Relaxed structures: Fm-3m NaCl(100) on R-3m RbPrSe2(10-14)

11 cells of NaCl(100) on 4 of RbPrSe2(10-14), with [013] along [1-210]; the film is strained by +1.1% and −4.0% in the plane and +0.8% along its normal. The learned potential PET-MAD placed the film on the substrate, for up to three pairs of terminations. DFT then relaxed up to 6 Å on each side of the interface, with the rest of the substrate held and the rest of the film rigid, and the same atoms of each slab alone.

The interface (77 Cl, 77 Na, 24 Pr, 24 Rb and 48 Se atoms), relaxed in r2SCAN+rVV10:
250
Lattice="-8.7556 0 0 -4.3778 -18.7958 0 0 0 50.4" pbc="T T F"
Se -8.753 -17.02 7.037
Se -4.375 -17.02 7.037
Se -8.753 -7.623 7.037
Se -4.375 -7.623 7.037
Rb -10.939 -10.317 7.101
Rb -6.561 -10.317 7.101
Rb -6.561 -0.919 7.101
Rb -2.183 -0.919 7.101
Pr -10.945 -15.11 7.419
Pr -6.567 -15.11 7.419
Se -8.755 -13.011 7.428
Se -4.378 -13.011 7.428
Pr -6.567 -5.713 7.419
Pr -2.19 -5.713 7.419
Se -8.755 -3.613 7.428
Se -4.378 -3.613 7.428
Se -10.945 -14.965 10.329
Se -6.567 -14.965 10.329
Se -6.567 -5.567 10.329
Se -2.189 -5.567 10.329
Rb -8.754 -17.623 10.431
Rb -4.377 -17.623 10.431
Pr -8.757 -12.867 10.421
Pr -4.379 -12.867 10.421
Rb -8.754 -8.225 10.431
Rb -4.377 -8.225 10.431
Pr -8.757 -3.469 10.421
Pr -4.379 -3.469 10.421
Se -10.949 -10.834 10.617
Se -6.571 -10.834 10.617
Se -6.571 -1.436 10.617
Se -2.193 -1.436 10.617
Se -8.756 -12.865 13.476
Se -4.378 -12.865 13.476
Se -8.756 -3.467 13.476
Se -4.378 -3.467 13.476
Rb -10.945 -15.516 13.668
Rb -6.567 -15.516 13.668
Pr -10.945 -10.817 13.668
Pr -6.567 -10.817 13.668
Rb -6.567 -6.118 13.668
Rb -2.189 -6.118 13.668
Pr -6.567 -1.419 13.668
Pr -2.189 -1.419 13.668
Se -8.756 -18.167 13.861
Se -4.378 -18.167 13.861
Se -8.756 -8.769 13.861
Se -4.378 -8.769 13.861
Se -10.945 -10.825 16.672
Se -6.567 -10.825 16.672
Se -6.567 -1.427 16.672
Se -2.189 -1.427 16.672
Pr -8.756 -18.175 16.864
Pr -4.378 -18.175 16.864
Rb -8.756 -13.476 16.864
Rb -4.378 -13.476 16.864
Pr -8.756 -8.778 16.864
Pr -4.378 -8.778 16.864
Rb -8.756 -4.079 16.864
Rb -4.378 -4.079 16.864
Se -10.945 -16.128 17.057
Se -6.567 -16.128 17.057
Se -6.567 -6.73 17.057
Se -2.189 -6.73 17.057
Se -8.746 -18.183 19.892
Se -4.38 -18.178 19.892
Se -8.754 -8.776 19.894
Se -4.369 -8.788 19.888
Rb -6.577 -11.409 20.014
Rb -6.573 -2.014 20.044
Pr -10.935 -16.156 20.07
Pr -6.565 -16.153 20.071
Rb -10.928 -11.409 20.071
Pr -6.552 -6.758 20.071
Pr -2.188 -6.748 20.074
Rb -2.176 -2.019 20.062
Se -8.751 -14.093 20.179
Se -4.374 -14.069 20.187
Se -8.743 -4.696 20.213
Se -4.377 -4.673 20.182
Se -10.939 -16.053 23.048
Se -6.528 -16.023 23.097
Pr -8.758 -13.999 23.099
Pr -4.395 -13.94 23.062
Se -6.505 -6.67 23.072
Se -2.201 -6.631 23.07
Pr -8.747 -4.633 23.116
Pr -4.386 -4.535 23.096
Rb -8.774 -18.712 23.346
Se -6.628 -12.003 23.316
Rb -4.401 -9.298 23.345
Rb -4.399 -18.718 23.37
Rb -8.763 -9.35 23.368
Se -6.63 -2.644 23.368
Se -2.208 -2.641 23.431
Se -10.966 -12.074 23.454
Cl -8.525 -14.329 26.17
Na -7.373 -11.779 26.243
Cl -8.207 -5.669 26.21
Cl -4.526 -4.23 26.25
Na -5.62 -6.709 26.287
Na -7.001 -3.08 26.306
Cl -6.924 -17.875 26.447
Na -5.987 -15.333 26.4
Na -11.012 -13.325 26.383
Cl -6.483 -9.221 26.395
Na -3.367 -1.684 26.366
Na -9.552 -16.822 26.511
Cl -4.852 -12.773 26.493
Na -1.985 -4.952 26.491
Cl -5.993 -0.563 26.488
Cl -12.149 -16.04 26.554
Cl -9.918 -10.779 26.65
Cl -3.006 -7.603 26.565
Na -3.838 -10.208 26.692
Na -9.109 -8.226 26.701
Cl -0.783 -2.349 26.722
Na -13.02 -18.603 26.809
Cl -5.539 -6.649 29.228
Na -6.907 -17.804 29.268
Cl -9.463 -16.86 29.295
Na -12.069 -16.003 29.298
Cl -5.94 -15.232 29.269
Na -8.47 -14.308 29.29
Cl -11.027 -13.462 29.27
Na -4.887 -12.694 29.282
Cl -7.44 -11.79 29.264
Na -10.011 -10.899 29.34
Na -6.483 -9.228 29.257
Na -2.95 -7.522 29.303
Na -8.076 -5.722 29.27
Cl -1.927 -4.963 29.286
Na -4.5 -4.117 29.274
Cl -7.029 -3.219 29.271
Cl -3.495 -1.575 29.279
Na -6.043 -0.653 29.282
Cl -13.03 -18.589 29.431
Cl -3.902 -10.106 29.373
Cl -9.049 -8.29 29.371
Na -0.884 -2.389 29.368
Na -13.045 -18.61 32.104
Cl -6.877 -17.755 32.104
Na -9.463 -16.901 32.104
Cl -12.05 -16.047 32.104
Na -5.882 -15.192 32.104
Cl -8.469 -14.338 32.104
Na -11.055 -13.484 32.104
Cl -4.887 -12.629 32.104
Na -7.474 -11.775 32.104
Cl -10.06 -10.921 32.104
Na -3.892 -10.066 32.104
Cl -6.479 -9.212 32.104
Na -9.066 -8.357 32.104
Cl -2.897 -7.503 32.104
Na -5.484 -6.649 32.104
Cl -8.07 -5.794 32.104
Na -1.902 -4.94 32.104
Cl -4.489 -4.086 32.104
Na -7.076 -3.231 32.104
Cl -0.907 -2.377 32.104
Na -3.494 -1.523 32.104
Cl -6.081 -0.668 32.104
Cl -13.045 -18.61 34.901
Na -6.877 -17.755 34.901
Cl -9.463 -16.901 34.901
Na -12.05 -16.047 34.901
Cl -5.882 -15.192 34.901
Na -8.469 -14.338 34.901
Cl -11.055 -13.484 34.901
Na -4.887 -12.629 34.901
Cl -7.474 -11.775 34.901
Na -10.06 -10.921 34.901
Cl -3.892 -10.066 34.901
Na -6.479 -9.212 34.901
Cl -9.066 -8.357 34.901
Na -2.897 -7.503 34.901
Cl -5.484 -6.649 34.901
Na -8.07 -5.794 34.901
Cl -1.902 -4.94 34.901
Na -4.489 -4.086 34.901
Cl -7.076 -3.231 34.901
Na -0.907 -2.377 34.901
Cl -3.494 -1.523 34.901
Na -6.081 -0.668 34.901
Na -13.045 -18.61 37.697
Cl -6.877 -17.755 37.697
Na -9.463 -16.901 37.697
Cl -12.05 -16.047 37.697
Na -5.882 -15.192 37.697
Cl -8.469 -14.338 37.697
Na -11.055 -13.484 37.697
Cl -4.887 -12.629 37.697
Na -7.474 -11.775 37.697
Cl -10.06 -10.921 37.697
Na -3.892 -10.066 37.697
Cl -6.479 -9.212 37.697
Na -9.066 -8.357 37.697
Cl -2.897 -7.503 37.697
Na -5.484 -6.649 37.697
Cl -8.07 -5.794 37.697
Na -1.902 -4.94 37.697
Cl -4.489 -4.086 37.697
Na -7.076 -3.231 37.697
Cl -0.907 -2.377 37.697
Na -3.494 -1.523 37.697
Cl -6.081 -0.668 37.697
Cl -13.041 -18.609 40.481
Na -6.865 -17.749 40.51
Cl -9.46 -16.9 40.481
Na -12.039 -16.041 40.51
Cl -5.878 -15.192 40.481
Na -8.457 -14.332 40.51
Cl -11.051 -13.483 40.481
Na -4.876 -12.623 40.51
Cl -7.47 -11.774 40.481
Na -10.049 -10.915 40.51
Cl -3.888 -10.066 40.481
Na -6.468 -9.206 40.51
Cl -9.062 -8.357 40.481
Na -2.886 -7.497 40.51
Cl -5.48 -6.648 40.481
Na -8.059 -5.788 40.51
Cl -1.898 -4.939 40.481
Na -4.478 -4.08 40.51
Cl -7.072 -3.231 40.481
Na -0.896 -2.371 40.51
Cl -3.49 -1.522 40.481
Na -6.069 -0.662 40.51
Na -13.04 -18.609 43.231
Na -9.459 -16.901 43.231
Na -5.877 -15.192 43.231
Na -11.051 -13.483 43.231
Na -7.469 -11.774 43.231
Na -3.887 -10.066 43.231
Na -9.061 -8.357 43.231
Na -5.479 -6.648 43.231
Na -1.897 -4.939 43.231
Na -7.071 -3.231 43.231
Na -3.489 -1.522 43.231
Cl -6.873 -17.756 43.344
Cl -12.046 -16.047 43.344
Cl -8.465 -14.339 43.344
Cl -4.883 -12.63 43.344
Cl -10.057 -10.921 43.344
Cl -6.475 -9.213 43.344
Cl -2.893 -7.504 43.344
Cl -8.067 -5.795 43.344
Cl -4.485 -4.087 43.344
Cl -0.903 -2.378 43.344
Cl -6.077 -0.669 43.344

The strained slab of Fm-3m NaCl(100) alone (77 Cl and 77 Na atoms), relaxed in r2SCAN+rVV10:
154
Lattice="-8.7556 0 0 -4.3778 -18.7958 0 0 0 30.24" pbc="T T F"
Cl -6.864 -17.753 6.681
Cl -12.04 -16.044 6.683
Cl -8.457 -14.336 6.683
Cl -4.875 -12.626 6.683
Cl -10.048 -10.917 6.679
Cl -6.468 -9.208 6.684
Cl -2.886 -7.5 6.68
Cl -8.058 -5.789 6.681
Cl -4.477 -4.082 6.686
Cl -0.895 -2.374 6.683
Cl -6.068 -0.664 6.683
Na -13.031 -18.606 6.796
Na -9.452 -16.896 6.796
Na -5.869 -15.188 6.795
Na -11.043 -13.481 6.796
Na -7.46 -11.771 6.797
Na -3.88 -10.061 6.798
Na -9.054 -8.352 6.795
Na -5.469 -6.643 6.799
Na -1.891 -4.936 6.8
Na -7.062 -3.226 6.794
Na -3.479 -1.52 6.796
Cl -13.039 -18.61 9.539
Na -6.866 -17.753 9.503
Cl -9.455 -16.901 9.538
Na -12.039 -16.044 9.506
Cl -5.871 -15.191 9.539
Na -8.458 -14.337 9.503
Cl -11.043 -13.482 9.537
Na -4.872 -12.627 9.498
Cl -7.462 -11.774 9.538
Na -10.048 -10.918 9.499
Cl -3.88 -10.066 9.537
Na -6.467 -9.213 9.505
Cl -9.056 -8.354 9.537
Na -2.886 -7.503 9.507
Cl -5.473 -6.649 9.54
Na -8.058 -5.791 9.501
Cl -1.893 -4.94 9.539
Na -4.477 -4.086 9.507
Cl -7.066 -3.229 9.538
Na -0.897 -2.377 9.502
Cl -3.485 -1.522 9.541
Na -6.071 -0.666 9.504
Na -13.037 -18.605 12.32
Cl -6.868 -17.751 12.32
Na -9.455 -16.897 12.32
Cl -12.042 -16.042 12.32
Na -5.873 -15.188 12.32
Cl -8.46 -14.334 12.32
Na -11.047 -13.479 12.32
Cl -4.878 -12.625 12.32
Na -7.465 -11.771 12.32
Cl -10.052 -10.916 12.32
Na -3.884 -10.062 12.32
Cl -6.47 -9.207 12.32
Na -9.057 -8.353 12.32
Cl -2.889 -7.499 12.32
Na -5.475 -6.644 12.32
Cl -8.062 -5.79 12.32
Na -1.894 -4.936 12.32
Cl -4.481 -4.081 12.32
Na -7.067 -3.227 12.32
Cl -0.899 -2.373 12.32
Na -3.486 -1.518 12.32
Cl -6.072 -0.664 12.32
Cl -13.037 -18.605 15.117
Na -6.868 -17.751 15.117
Cl -9.455 -16.897 15.117
Na -12.042 -16.042 15.117
Cl -5.873 -15.188 15.117
Na -8.46 -14.334 15.117
Cl -11.047 -13.479 15.117
Na -4.878 -12.625 15.117
Cl -7.465 -11.771 15.117
Na -10.052 -10.916 15.117
Cl -3.884 -10.062 15.117
Na -6.47 -9.207 15.117
Cl -9.057 -8.353 15.117
Na -2.889 -7.499 15.117
Cl -5.475 -6.644 15.117
Na -8.062 -5.79 15.117
Cl -1.894 -4.936 15.117
Na -4.481 -4.081 15.117
Cl -7.067 -3.227 15.117
Na -0.899 -2.373 15.117
Cl -3.486 -1.518 15.117
Na -6.072 -0.664 15.117
Na -13.037 -18.605 17.914
Cl -6.868 -17.751 17.914
Na -9.455 -16.897 17.914
Cl -12.042 -16.042 17.914
Na -5.873 -15.188 17.914
Cl -8.46 -14.334 17.914
Na -11.047 -13.479 17.914
Cl -4.878 -12.625 17.914
Na -7.465 -11.771 17.914
Cl -10.052 -10.916 17.914
Na -3.884 -10.062 17.914
Cl -6.47 -9.207 17.914
Na -9.057 -8.353 17.914
Cl -2.889 -7.499 17.914
Na -5.475 -6.644 17.914
Cl -8.062 -5.79 17.914
Na -1.894 -4.936 17.914
Cl -4.481 -4.081 17.914
Na -7.067 -3.227 17.914
Cl -0.899 -2.373 17.914
Na -3.486 -1.518 17.914
Cl -6.072 -0.664 17.914
Cl -13.033 -18.605 20.697
Na -6.857 -17.745 20.727
Cl -9.451 -16.896 20.697
Na -12.031 -16.036 20.727
Cl -5.869 -15.187 20.697
Na -8.449 -14.328 20.727
Cl -11.043 -13.479 20.697
Na -4.867 -12.619 20.727
Cl -7.461 -11.77 20.697
Na -10.041 -10.91 20.727
Cl -3.88 -10.061 20.697
Na -6.459 -9.202 20.727
Cl -9.053 -8.352 20.697
Na -2.877 -7.493 20.727
Cl -5.472 -6.644 20.697
Na -8.051 -5.784 20.727
Cl -1.89 -4.935 20.697
Na -4.469 -4.075 20.727
Cl -7.063 -3.226 20.697
Na -0.888 -2.367 20.727
Cl -3.482 -1.518 20.697
Na -6.061 -0.658 20.727
Na -13.032 -18.605 23.448
Na -9.45 -16.896 23.448
Na -5.869 -15.187 23.448
Na -11.042 -13.479 23.448
Na -7.46 -11.77 23.448
Na -3.879 -10.061 23.448
Na -9.052 -8.353 23.448
Na -5.471 -6.644 23.448
Na -1.889 -4.935 23.448
Na -7.062 -3.227 23.448
Na -3.481 -1.518 23.448
Cl -6.865 -17.752 23.561
Cl -12.038 -16.043 23.561
Cl -8.457 -14.335 23.561
Cl -4.875 -12.626 23.561
Cl -10.048 -10.917 23.561
Cl -6.466 -9.208 23.561
Cl -2.885 -7.5 23.561
Cl -8.059 -5.791 23.561
Cl -4.477 -4.082 23.561
Cl -0.895 -2.374 23.561
Cl -6.069 -0.665 23.561
